Relaxed structures from a DFT study of these cases:
- Al on Ga's site with added F near the interface of amorphous Al2O3 on amorphous InGaZnO4
- Al on Ga's site near the interface of amorphous Al2O3 on amorphous InGaZnO4

They can include metastable forms and reference structures, such as a clean host or a free molecule. Learned potentials proposed many of the starting structures, and made any amorphous part.

A periodic cell (Al53Ga19In20O158Zn20, charge +1, net moment 1 μB), relaxed in r2SCAN:
270
Lattice="11 0 0 0 11 0 0 0 25.6374" pbc="T T T"
O 7.568 9.481 0.22
O 0.267 9.911 0.232
Ga 8.296 3.746 0.304
In 2.571 3.947 0.498
Zn 6.937 0.25 0.676
Zn 3.534 0.544 0.668
O 5.705 7.187 0.652
In 9.406 9.088 1.038
Ga 5.691 5.301 1.064
O 8.981 5.317 1.087
In 3.581 7.518 1.063
O 1.393 7.721 1.129
O 5.835 3.225 1.171
In 10.957 6.138 1.161
O 3.838 5.387 1.322
O 9.076 2.65 1.599
Zn 10.979 2.885 1.623
O 3.339 9.828 1.604
O 0.406 0.963 1.734
O 3.081 2.197 1.65
Zn 1.462 9.651 1.822
O 0.935 4.451 2.174
O 5.832 0.287 2.365
O 9.639 7.546 2.518
O 8.789 10.601 2.457
Ga 5.795 2.121 2.569
O 6.404 5.554 2.849
Zn 8.458 5.811 2.933
Ga 10.362 0.304 3.079
O 4.32 7.708 3.067
Ga 2.846 2.022 3.444
Zn 8.864 2.874 3.496
O 0.398 9.732 3.479
In 4.272 9.89 3.49
O 1.038 6.701 3.669
O 7.16 2.114 3.822
O 4.599 2.694 3.895
Zn 4.987 4.706 3.944
Ga 10.74 7.982 3.941
Ga 1.317 4.867 3.963
In 7.376 10.924 4.111
O 2.92 0.379 4.219
O 9.413 4.545 4.226
Zn 2.865 7.111 4.184
In 6.059 7.326 4.256
O 1.653 3.015 4.387
O 10.119 1.47 4.485
O 6.024 9.39 4.475
O 3.209 5.199 4.552
O 7.963 6.885 4.956
Zn 1.575 10.181 5.024
O 2.919 8.815 5.065
Ga 5.757 2.453 5.477
O 6.2 4.263 5.508
O 8.773 10.078 5.463
Zn 0.137 2.957 5.664
O 10.689 8.144 5.743
O 6.609 0.917 5.928
O 0.857 4.931 5.899
In 8.369 4.994 5.935
O 5.094 6.83 6.094
In 2.795 4.071 6.35
In 9.788 0.545 6.482
In 8.7 8.232 6.525
O 4.184 2.415 6.603
Zn 0.333 6.575 6.739
O 0.85 10.76 6.738
In 3.86 8.296 6.838
Zn 2.757 0.953 7.005
O 9.762 2.63 7.038
O 1.535 2.559 7.186
O 4.137 10.421 7.196
Zn 5.754 5.375 7.253
O 9.443 6.323 7.363
O 1.756 7.697 7.644
In 6.399 10.824 7.623
O 7.501 4.433 7.746
O 7.079 8.807 7.715
Ga 0.863 9.324 7.93
O 4.017 4.589 8.04
O 8.464 0.417 8.145
In 8.117 2.561 8.518
Ga 4.418 2.666 8.549
O 6.105 1.92 8.645
O 10.182 9.088 8.675
In 0.266 3.058 8.803
O 4.209 8.319 8.907
Zn 8.591 5.518 9.006
O 3.325 1.166 9.051
Ga 3.901 10.239 9.087
O 6.007 6.023 9.264
O 2.02 9.78 9.382
In 6.315 8.07 9.486
O 10.991 1.131 9.553
O 9.462 3.814 9.663
Zn 2.359 7.665 9.653
O 5.687 10.431 9.675
Ga 4.432 5.269 9.803
O 1.679 4.014 10.009
In 9.402 10.93 10.001
Zn 1.703 0.552 10.119
O 8.453 7.065 10.206
Ga 10.091 7.949 10.179
O 4.464 3.467 10.34
Zn 6.138 1.206 10.524
O 0.622 6.991 10.452
O 8.08 1.496 10.574
O 3.526 6.51 10.808
Ga 2.845 3.096 11.214
O 9.847 9.405 11.351
O 5.829 8.558 11.475
O 2.175 1.472 11.704
In 1.048 5.317 11.655
In 9.155 2.834 11.752
O 3.438 9.258 11.922
Zn 7.862 6.39 11.995
Al 4.312 7.596 12.022
O 5.228 1.185 12.194
O 10.943 3.619 12.297
O 8.148 4.581 12.391
Zn 5.017 10.308 12.443
O 2.771 4.355 12.528
O 5.92 6.817 12.69
O 10.082 1.039 12.782
Ga 0.914 1.262 13.033
Ga 9.837 9.061 13.181
O 8.397 7.842 13.262
Ga 2.276 9.066 13.347
O 3.419 7.234 13.505
O 0.556 8.266 13.469
Ga 5.851 2.126 13.614
Zn 4.156 5.028 13.576
O 7.708 2.235 13.715
O 0.402 5.628 13.663
O 5.784 3.953 13.855
Ga 6.693 8.157 13.9
O 1.556 10.743 13.87
Al 7.71 4.106 14.034
O 6.178 9.954 14.032
Al 0.025 3.97 14.112
O 0.976 2.49 14.348
Al 0.576 6.974 14.706
O 9.53 9.98 14.719
In 9.255 1.106 14.796
O 9.387 3.736 14.86
O 7.46 5.603 15.054
O 3.101 9.187 15.085
O 5.27 1.424 15.272
Al 3.643 7.475 15.366
O 5.697 7.551 15.397
O 4.109 5.667 15.47
Al 1.95 10.432 15.619
Al 6.124 10.868 15.58
O 1.962 6.737 15.709
O 10.197 7.242 15.738
O 3.058 3.388 15.831
Al 5.823 5.682 15.896
Al 1.395 2.496 16.092
O 0.644 4.25 16.066
Al 2.422 5.027 16.131
Al 8.624 6.49 16.125
O 7.733 0.334 16.165
Al 9.831 8.988 16.209
O 2.257 0.981 16.302
Al 4.581 2.715 16.39
O 8.142 8.247 16.367
O 0.522 9.636 16.368
O 10.53 1.854 16.494
Al 9.791 3.542 16.692
O 5.773 4.038 16.731
O 5.512 9.752 16.802
Al 6.49 8.21 16.986
O 8.913 5.106 17.216
O 8.069 2.772 17.271
O 3.915 7.662 17.333
O 6.664 6.338 17.426
Al 7.269 4.281 17.656
O 2.744 10.166 17.72
Al 7.852 1.107 17.758
O 4.305 1.904 17.914
O 2.49 5.2 17.889
Al 4.191 9.304 17.879
Al 2.638 1.041 18.146
O 1.536 2.563 18.058
Al 1.018 9.575 18.072
Al 2.713 6.862 18.38
O 10.136 9.072 18.448
O 10.312 3.489 18.514
Al 10.862 1.757 18.621
O 1.352 7.941 18.586
O 6.467 0.498 18.667
O 9.297 0.764 18.715
Al 1.134 4.276 18.676
O 6.72 8.475 18.747
O 0.849 0.182 18.824
O 0.102 5.727 18.895
Al 9.444 5.024 19.226
Al 7.192 6.758 19.185
O 8.931 6.821 19.331
Al 10.68 7.417 19.263
O 7.461 4.71 19.364
Al 5.109 1.493 19.479
Al 9.46 10.264 19.626
O 4.543 9.331 19.659
Al 6.367 9.953 19.821
O 3.333 0.883 19.89
O 3.447 6.721 19.978
O 0.426 1.898 20.436
O 1.862 4.223 20.366
O 5.936 6.367 20.378
O 5.971 2.785 20.46
O 7.989 10.147 20.516
Al 0.955 0.184 20.706
Al 6.139 4.601 20.81
Al 4.835 7.748 20.767
O 2.057 9.751 20.846
O 5.557 0.338 20.898
O 9.76 4.699 20.952
O 0.092 7.47 20.994
Al 3.744 10.464 20.958
Al 2.935 5.453 21.087
O 10.438 10.324 21.052
Al 1.272 2.971 21.486
O 6.194 8.763 21.481
O 4.365 4.553 21.654
Al 6.589 1.646 21.823
Al 0.043 5.774 21.816
Al 1.652 8.164 21.771
O 3.599 8.243 22.017
Al 7.586 9.603 22.15
O 1.806 6.274 22.168
O 8.254 2.33 22.25
O 7.179 4.839 22.315
Al 8.863 4.179 22.398
O 0.974 0.461 22.522
O 2.673 2.437 22.506
O 0.421 3.961 22.641
O 3.852 10.921 22.768
Al 4.126 3.344 22.925
Al 10.593 10.225 22.857
O 6.987 0.095 23.018
O 9.058 9.068 22.995
O 5.596 2.375 23.134
O 9.78 5.928 23.099
Al 2.446 0.835 23.304
O 0.759 8.852 23.27
O 5.02 6.441 23.607
Al 4.142 7.913 23.638
Al 6.573 5.757 23.712
Al 5.341 10.831 23.745
Al 9.277 7.452 23.767
Al 8.688 1.706 23.87
O 9.986 0.52 24.183
O 9.303 3.53 24.208
O 7.577 7.163 24.193
Al 0.09 3.934 24.334
O 5.354 9.126 24.255
O 4.052 3.468 24.691
O 2.825 8.056 24.767
O 2.13 0.523 24.965
Al 5.704 2.637 25.024
Al 1.04 8.394 25.007
O 6.691 4.608 25.1
O 5.189 0.804 25.241
O 7.491 1.948 25.183
O 0.996 5.145 25.214
O 10.268 7.657 25.229
Al 6.556 8.222 25.197
O 0.577 2.572 25.34
Al 0.425 0.741 25.494

A periodic cell (Al53Ga19In20O158Zn20, charge +2), relaxed in r2SCAN:
270
Lattice="11 0 0 0 11 0 0 0 25.6374" pbc="T T T"
O 7.567 9.484 0.223
O 0.261 9.912 0.232
Ga 8.29 3.746 0.309
In 2.57 3.945 0.506
O 5.692 7.186 0.64
Zn 6.939 0.255 0.671
Zn 3.532 0.541 0.662
In 9.404 9.086 1.041
Ga 5.689 5.304 1.063
O 8.98 5.313 1.093
In 3.573 7.515 1.065
O 1.389 7.721 1.131
O 5.842 3.226 1.172
In 10.957 6.136 1.16
O 3.837 5.384 1.334
O 9.073 2.642 1.599
Zn 10.976 2.883 1.625
O 3.338 9.829 1.607
O 0.411 0.961 1.738
O 3.088 2.19 1.653
Zn 1.461 9.653 1.817
O 0.938 4.446 2.178
O 5.835 0.28 2.366
O 9.647 7.543 2.519
O 8.794 10.598 2.463
Ga 5.791 2.114 2.564
O 6.405 5.556 2.847
Zn 8.465 5.807 2.939
Ga 10.366 0.302 3.081
O 4.324 7.709 3.067
Ga 2.851 2.011 3.444
Zn 8.859 2.867 3.492
O 0.405 9.731 3.482
In 4.282 9.889 3.485
O 1.046 6.693 3.675
O 7.155 2.106 3.823
O 4.601 2.688 3.897
Zn 4.986 4.699 3.93
Ga 10.752 7.979 3.937
Ga 1.325 4.86 3.965
In 7.38 10.917 4.111
O 2.939 0.377 4.242
O 9.421 4.529 4.232
Zn 2.869 7.108 4.178
In 6.066 7.321 4.246
O 1.668 3.009 4.395
O 10.125 1.467 4.492
O 6.028 9.385 4.486
O 3.217 5.197 4.564
O 7.973 6.869 4.94
Zn 1.583 10.175 5.017
O 2.927 8.808 5.072
Ga 5.773 2.441 5.464
O 6.206 4.254 5.497
O 8.787 10.069 5.457
Zn 0.139 2.949 5.658
O 10.701 8.133 5.743
O 6.641 0.92 5.944
O 0.861 4.914 5.906
In 8.366 4.98 5.931
O 5.128 6.822 6.103
In 2.803 4.046 6.345
In 9.798 0.535 6.477
In 8.707 8.217 6.495
O 4.205 2.394 6.613
Zn 0.326 6.556 6.727
O 0.875 10.753 6.743
In 3.881 8.28 6.826
Zn 2.775 0.934 6.994
O 9.773 2.618 7.053
O 1.55 2.541 7.192
Zn 5.754 5.338 7.23
O 4.177 10.395 7.215
O 9.43 6.311 7.366
O 1.764 7.676 7.636
In 6.405 10.806 7.625
O 7.493 4.402 7.742
O 7.097 8.799 7.695
Ga 0.888 9.313 7.922
O 4.035 4.569 8.043
O 8.469 0.404 8.143
In 8.102 2.537 8.518
Ga 4.427 2.631 8.555
O 6.099 1.852 8.686
O 10.207 9.093 8.668
In 0.249 3.053 8.782
O 4.219 8.27 8.908
Zn 8.572 5.504 9.006
O 3.346 1.124 9.061
Ga 3.919 10.201 9.098
O 6.045 5.985 9.295
In 6.329 8.028 9.432
O 2.043 9.748 9.397
O 10.996 1.136 9.561
Zn 2.358 7.599 9.603
O 9.437 3.798 9.675
O 5.706 10.318 9.738
Ga 4.455 5.239 9.797
O 1.647 4.01 10.008
In 9.415 10.926 9.983
Zn 1.708 0.542 10.093
O 8.489 7.08 10.207
Ga 10.128 7.961 10.163
O 4.448 3.445 10.347
O 0.638 6.983 10.464
Zn 6.142 1.118 10.555
O 8.073 1.463 10.588
O 3.536 6.48 10.801
Ga 2.817 3.089 11.198
O 9.908 9.424 11.341
O 5.878 8.381 11.536
O 2.159 1.459 11.697
In 9.12 2.832 11.746
In 1.001 5.293 11.658
Zn 8.08 6.442 12.031
Al 4.215 7.563 12.035
O 3.474 9.23 12.009
O 5.214 1.165 12.225
O 10.903 3.607 12.32
O 8.133 4.619 12.39
O 2.701 4.318 12.537
O 6.069 7.234 12.506
Zn 4.984 10.319 12.61
O 10.067 1.023 12.798
Ga 0.893 1.308 13.024
Ga 9.904 9.167 13.175
O 8.504 7.897 13.273
Ga 2.215 9.159 13.352
O 3.519 7.053 13.525
O 0.572 8.287 13.487
Ga 5.829 2.167 13.61
O 7.685 2.27 13.69
Zn 4.029 4.981 13.661
O 0.31 5.662 13.663
O 5.749 4 13.854
O 1.557 10.802 13.898
Al 7.699 4.128 14.027
Al 10.998 3.989 14.129
O 6.252 10.005 14.08
Ga 6.94 8.277 14.158
O 0.954 2.513 14.357
Al 0.531 6.988 14.733
O 9.534 10.02 14.735
In 9.252 1.152 14.809
O 9.361 3.722 14.874
O 7.458 5.648 15.013
O 3.105 9.167 15.027
O 5.268 1.458 15.276
Al 3.65 7.455 15.351
O 5.673 7.546 15.362
O 4.099 5.662 15.563
Al 6.134 10.924 15.626
O 1.95 6.742 15.687
Al 1.992 10.441 15.654
O 3.047 3.411 15.822
O 10.166 7.271 15.804
Al 5.826 5.676 15.882
Al 1.386 2.509 16.093
O 0.626 4.27 16.066
O 7.749 0.357 16.185
Al 2.402 5.043 16.16
Al 8.584 6.499 16.157
O 8.036 8.296 16.187
Al 9.828 9.029 16.233
O 2.278 1.012 16.297
O 0.54 9.642 16.342
Al 4.571 2.741 16.396
O 10.537 1.865 16.507
Al 9.793 3.547 16.707
O 5.798 4.042 16.722
O 5.487 9.768 16.79
Al 6.43 8.21 16.984
O 8.899 5.098 17.207
O 8.08 2.767 17.291
O 3.923 7.678 17.338
O 6.705 6.368 17.389
Al 7.275 4.262 17.672
O 2.737 10.172 17.658
Al 7.859 1.113 17.785
O 4.307 1.932 17.918
O 2.477 5.217 17.908
Al 4.182 9.322 17.889
Al 1.014 9.588 18.048
Al 2.639 1.066 18.144
O 1.536 2.582 18.058
Al 2.714 6.88 18.392
O 10.098 9.088 18.373
O 10.309 3.498 18.524
Al 10.865 1.766 18.626
O 1.343 7.96 18.572
O 6.458 0.498 18.658
O 9.305 0.772 18.728
Al 1.127 4.286 18.694
O 6.73 8.489 18.722
O 0.858 0.187 18.808
O 0.092 5.736 18.877
Al 9.441 5.034 19.229
Al 7.19 6.768 19.182
Al 10.68 7.421 19.245
O 8.93 6.841 19.295
O 7.458 4.734 19.361
Al 5.109 1.502 19.482
Al 9.454 10.262 19.617
O 4.539 9.335 19.654
Al 6.362 9.956 19.824
O 3.337 0.877 19.872
O 3.432 6.735 19.991
O 0.432 1.898 20.429
O 1.847 4.234 20.378
O 5.923 6.375 20.358
O 5.977 2.794 20.453
O 7.988 10.15 20.509
Al 0.957 0.182 20.699
Al 6.129 4.61 20.817
Al 4.827 7.751 20.779
O 2.06 9.755 20.834
O 5.556 0.345 20.894
O 9.754 4.719 20.949
O 0.093 7.475 20.974
O 10.447 10.307 21.031
Al 3.744 10.467 20.964
Al 2.925 5.46 21.098
Al 1.261 2.973 21.494
O 6.195 8.767 21.463
O 4.358 4.554 21.649
Al 6.591 1.654 21.828
Al 0.038 5.786 21.82
Al 1.648 8.173 21.77
O 3.596 8.262 22.02
Al 7.582 9.609 22.149
O 1.798 6.286 22.175
O 8.255 2.341 22.251
O 7.175 4.852 22.311
Al 8.863 4.194 22.404
O 0.97 0.463 22.51
O 2.665 2.444 22.508
O 0.402 3.964 22.642
Al 10.589 10.227 22.85
O 3.849 10.933 22.765
Al 4.12 3.349 22.928
O 6.979 0.099 23.01
O 9.055 9.073 22.988
O 5.592 2.384 23.131
O 9.77 5.939 23.095
Al 2.438 0.839 23.303
O 0.754 8.856 23.265
O 5.015 6.448 23.579
Al 4.137 7.92 23.642
Al 6.567 5.765 23.713
Al 5.337 10.839 23.746
Al 9.269 7.46 23.77
Al 8.695 1.719 23.872
O 9.987 0.524 24.175
O 9.3 3.54 24.213
O 7.569 7.171 24.193
Al 0.088 3.933 24.34
O 5.353 9.132 24.25
O 4.049 3.472 24.694
O 2.82 8.059 24.768
O 2.125 0.52 24.962
Al 5.704 2.643 25.024
Al 1.034 8.395 25.005
O 6.685 4.612 25.098
O 5.188 0.811 25.241
O 7.49 1.951 25.179
O 0.997 5.144 25.215
O 10.265 7.658 25.228
Al 6.551 8.231 25.199
O 0.573 2.569 25.343
Al 0.422 0.74 25.496

A periodic cell (Al53Ga19In20O158Zn20), relaxed in r2SCAN:
270
Lattice="11 0 0 0 11 0 0 0 25.6374" pbc="T T T"
O 7.574 9.478 0.224
O 0.28 9.912 0.238
Ga 8.307 3.75 0.305
In 2.578 3.952 0.494
Zn 6.936 0.246 0.678
Zn 3.543 0.55 0.68
O 5.721 7.188 0.668
In 9.414 9.088 1.045
Ga 5.7 5.302 1.074
O 8.982 5.325 1.091
In 3.594 7.522 1.071
O 1.401 7.719 1.131
O 5.839 3.227 1.177
In 10.96 6.142 1.167
O 3.845 5.392 1.316
O 9.086 2.662 1.605
Zn 10.992 2.89 1.627
O 3.349 9.824 1.605
O 0.409 0.967 1.733
O 3.081 2.208 1.654
Zn 1.471 9.645 1.832
O 0.94 4.462 2.182
O 5.837 0.296 2.365
O 9.645 7.545 2.532
O 8.8 10.597 2.465
Ga 5.814 2.128 2.583
O 6.412 5.556 2.863
Zn 8.46 5.813 2.946
Ga 10.374 0.305 3.083
O 4.326 7.706 3.08
Ga 2.855 2.037 3.45
Zn 8.88 2.882 3.508
O 0.407 9.733 3.487
In 4.279 9.89 3.497
O 1.053 6.716 3.683
O 7.18 2.113 3.829
O 4.61 2.698 3.904
Zn 5.008 4.71 3.974
Ga 1.333 4.88 3.97
Ga 10.741 7.985 3.963
In 7.387 10.929 4.124
O 2.92 0.38 4.191
O 9.405 4.561 4.24
Zn 2.88 7.122 4.221
In 6.063 7.331 4.286
O 1.654 3.023 4.393
O 10.127 1.474 4.481
O 6.037 9.394 4.465
O 3.221 5.203 4.558
O 7.957 6.896 5.007
Zn 1.592 10.194 5.033
O 2.939 8.83 5.087
Ga 5.745 2.459 5.508
O 6.207 4.263 5.536
O 8.764 10.085 5.495
Zn 0.142 2.98 5.682
O 10.682 8.152 5.762
O 6.577 0.906 5.923
O 0.869 4.95 5.902
In 8.371 4.995 5.968
O 5.072 6.845 6.112
In 2.8 4.095 6.373
In 9.786 0.571 6.486
O 4.168 2.429 6.616
In 8.701 8.246 6.593
O 0.84 10.778 6.73
Zn 0.343 6.587 6.761
In 3.856 8.314 6.893
Zn 2.744 0.97 7.05
O 9.728 2.667 7.008
O 1.521 2.584 7.203
O 4.119 10.439 7.215
Zn 5.763 5.441 7.311
O 9.463 6.319 7.385
In 6.408 10.826 7.635
O 1.762 7.717 7.65
O 7.484 4.477 7.79
O 7.072 8.805 7.789
Ga 0.84 9.332 7.917
O 4.022 4.612 8.049
O 8.472 0.437 8.147
In 8.127 2.586 8.528
O 6.118 1.949 8.63
Ga 4.433 2.696 8.565
O 10.156 9.068 8.654
In 0.297 3.09 8.848
Zn 8.599 5.538 9.034
O 4.201 8.368 8.968
O 3.33 1.197 9.071
Ga 3.897 10.274 9.117
O 5.952 6.112 9.305
O 1.986 9.821 9.353
O 10.991 1.143 9.536
In 6.301 8.167 9.638
O 9.486 3.831 9.656
Zn 2.326 7.757 9.716
O 5.702 10.474 9.662
Ga 4.401 5.305 9.827
O 1.746 4.011 10.031
In 9.402 10.945 10.013
Zn 1.697 0.569 10.137
O 8.403 7.054 10.235
Ga 10.048 7.924 10.175
O 4.505 3.495 10.343
O 0.594 6.992 10.445
Zn 6.155 1.242 10.527
O 8.094 1.523 10.567
O 3.438 6.521 10.815
Ga 2.91 3.092 11.259
O 9.788 9.387 11.328
O 2.203 1.474 11.712
In 1.168 5.352 11.672
O 5.835 8.633 11.67
In 9.201 2.836 11.758
O 3.367 9.282 11.822
Zn 7.645 6.285 11.984
Al 4.314 7.585 12.022
O 5.214 1.219 12.178
O 10.986 3.656 12.275
O 8.123 4.515 12.39
Zn 4.985 10.327 12.364
O 2.885 4.36 12.559
O 10.116 1.05 12.741
O 5.692 6.483 12.709
Ga 0.938 1.255 13.032
Ga 9.754 8.948 13.139
O 8.282 7.769 13.208
Ga 2.278 9.067 13.321
Zn 4.425 5.068 13.416
O 0.519 8.263 13.44
O 3.329 7.371 13.487
Ga 5.896 2.042 13.642
O 7.758 2.16 13.719
O 0.507 5.614 13.668
Ga 6.514 8.15 13.653
O 1.541 10.733 13.872
O 5.852 3.838 13.959
O 6.134 9.977 14.017
Al 0.056 3.972 14.095
Al 7.724 4.05 14.05
O 0.993 2.487 14.341
O 9.501 9.944 14.638
Al 0.612 6.982 14.683
In 9.281 1.065 14.776
O 9.415 3.739 14.836
O 7.468 5.552 15.065
O 3.086 9.209 15.12
O 5.286 1.394 15.306
Al 3.643 7.489 15.337
O 5.706 7.56 15.332
O 4.106 5.671 15.381
Al 1.92 10.424 15.619
Al 6.137 10.836 15.572
O 1.967 6.752 15.731
O 10.187 7.228 15.658
O 3.064 3.369 15.846
Al 5.814 5.682 15.848
Al 1.408 2.496 16.089
O 0.654 4.242 16.066
Al 2.459 5.027 16.084
Al 8.62 6.482 16.093
Al 9.813 8.969 16.11
O 7.757 0.297 16.166
O 2.236 0.965 16.311
Al 4.596 2.712 16.385
O 8.176 8.235 16.407
O 0.471 9.647 16.378
O 10.527 1.846 16.478
Al 9.802 3.542 16.669
O 5.744 4.059 16.755
O 5.517 9.744 16.806
Al 6.494 8.203 16.941
O 8.063 2.778 17.235
O 8.931 5.113 17.209
O 3.935 7.651 17.32
O 6.665 6.343 17.397
Al 7.27 4.299 17.623
Al 7.862 1.111 17.737
O 2.727 10.155 17.746
O 4.301 1.895 17.912
O 2.501 5.193 17.859
Al 4.183 9.296 17.859
Al 2.634 1.031 18.145
O 1.533 2.556 18.063
Al 0.99 9.567 18.086
Al 2.717 6.856 18.346
O 10.312 3.488 18.501
O 10.169 9.073 18.543
Al 10.866 1.761 18.624
Al 1.145 4.28 18.648
O 1.357 7.929 18.577
O 6.479 0.508 18.662
O 9.296 0.779 18.724
O 6.717 8.474 18.728
O 0.844 0.185 18.839
O 0.111 5.724 18.911
Al 9.447 5.021 19.214
Al 7.196 6.766 19.155
O 7.462 4.704 19.343
O 8.932 6.811 19.339
Al 10.681 7.419 19.276
Al 5.112 1.495 19.469
Al 9.466 10.283 19.646
O 4.545 9.334 19.651
Al 6.373 9.954 19.794
O 3.33 0.888 19.898
O 3.451 6.722 19.956
O 1.878 4.221 20.349
O 0.428 1.904 20.448
O 5.944 6.369 20.361
O 5.972 2.786 20.462
O 7.985 10.149 20.515
Al 0.957 0.19 20.717
Al 4.839 7.75 20.743
Al 6.152 4.605 20.788
O 5.56 0.337 20.892
O 9.761 4.692 20.95
O 2.057 9.752 20.86
Al 3.748 10.465 20.95
O 0.092 7.47 21.009
Al 2.944 5.457 21.066
O 10.429 10.357 21.083
Al 1.29 2.98 21.477
O 6.193 8.756 21.483
O 4.374 4.563 21.65
Al 6.588 1.644 21.817
Al 0.048 5.77 21.808
Al 1.657 8.16 21.771
O 3.605 8.226 22.012
Al 7.585 9.599 22.143
O 1.815 6.267 22.158
O 8.255 2.327 22.253
O 7.183 4.84 22.308
Al 8.864 4.173 22.391
O 0.986 0.462 22.539
O 2.686 2.441 22.506
O 0.437 3.963 22.638
O 3.86 10.917 22.769
Al 4.138 3.353 22.919
Al 10.599 10.229 22.87
O 6.99 0.092 23.018
O 9.057 9.068 23.001
O 5.604 2.378 23.135
O 9.791 5.924 23.102
Al 2.461 0.84 23.307
O 0.762 8.849 23.277
O 5.028 6.435 23.633
Al 4.149 7.907 23.634
Al 6.581 5.752 23.711
Al 5.346 10.826 23.746
Al 9.286 7.451 23.766
Al 8.691 1.704 23.872
O 9.99 0.521 24.195
O 9.309 3.529 24.206
O 7.586 7.156 24.197
Al 0.095 3.938 24.329
O 5.362 9.121 24.259
O 4.06 3.471 24.689
O 2.835 8.055 24.77
O 2.144 0.532 24.972
Al 5.711 2.639 25.026
Al 1.049 8.393 25.011
O 6.701 4.603 25.103
O 5.194 0.804 25.241
O 7.498 1.947 25.188
O 0.998 5.148 25.217
O 10.272 7.659 25.235
Al 6.564 8.216 25.199
O 0.584 2.578 25.34
Al 0.436 0.745 25.497
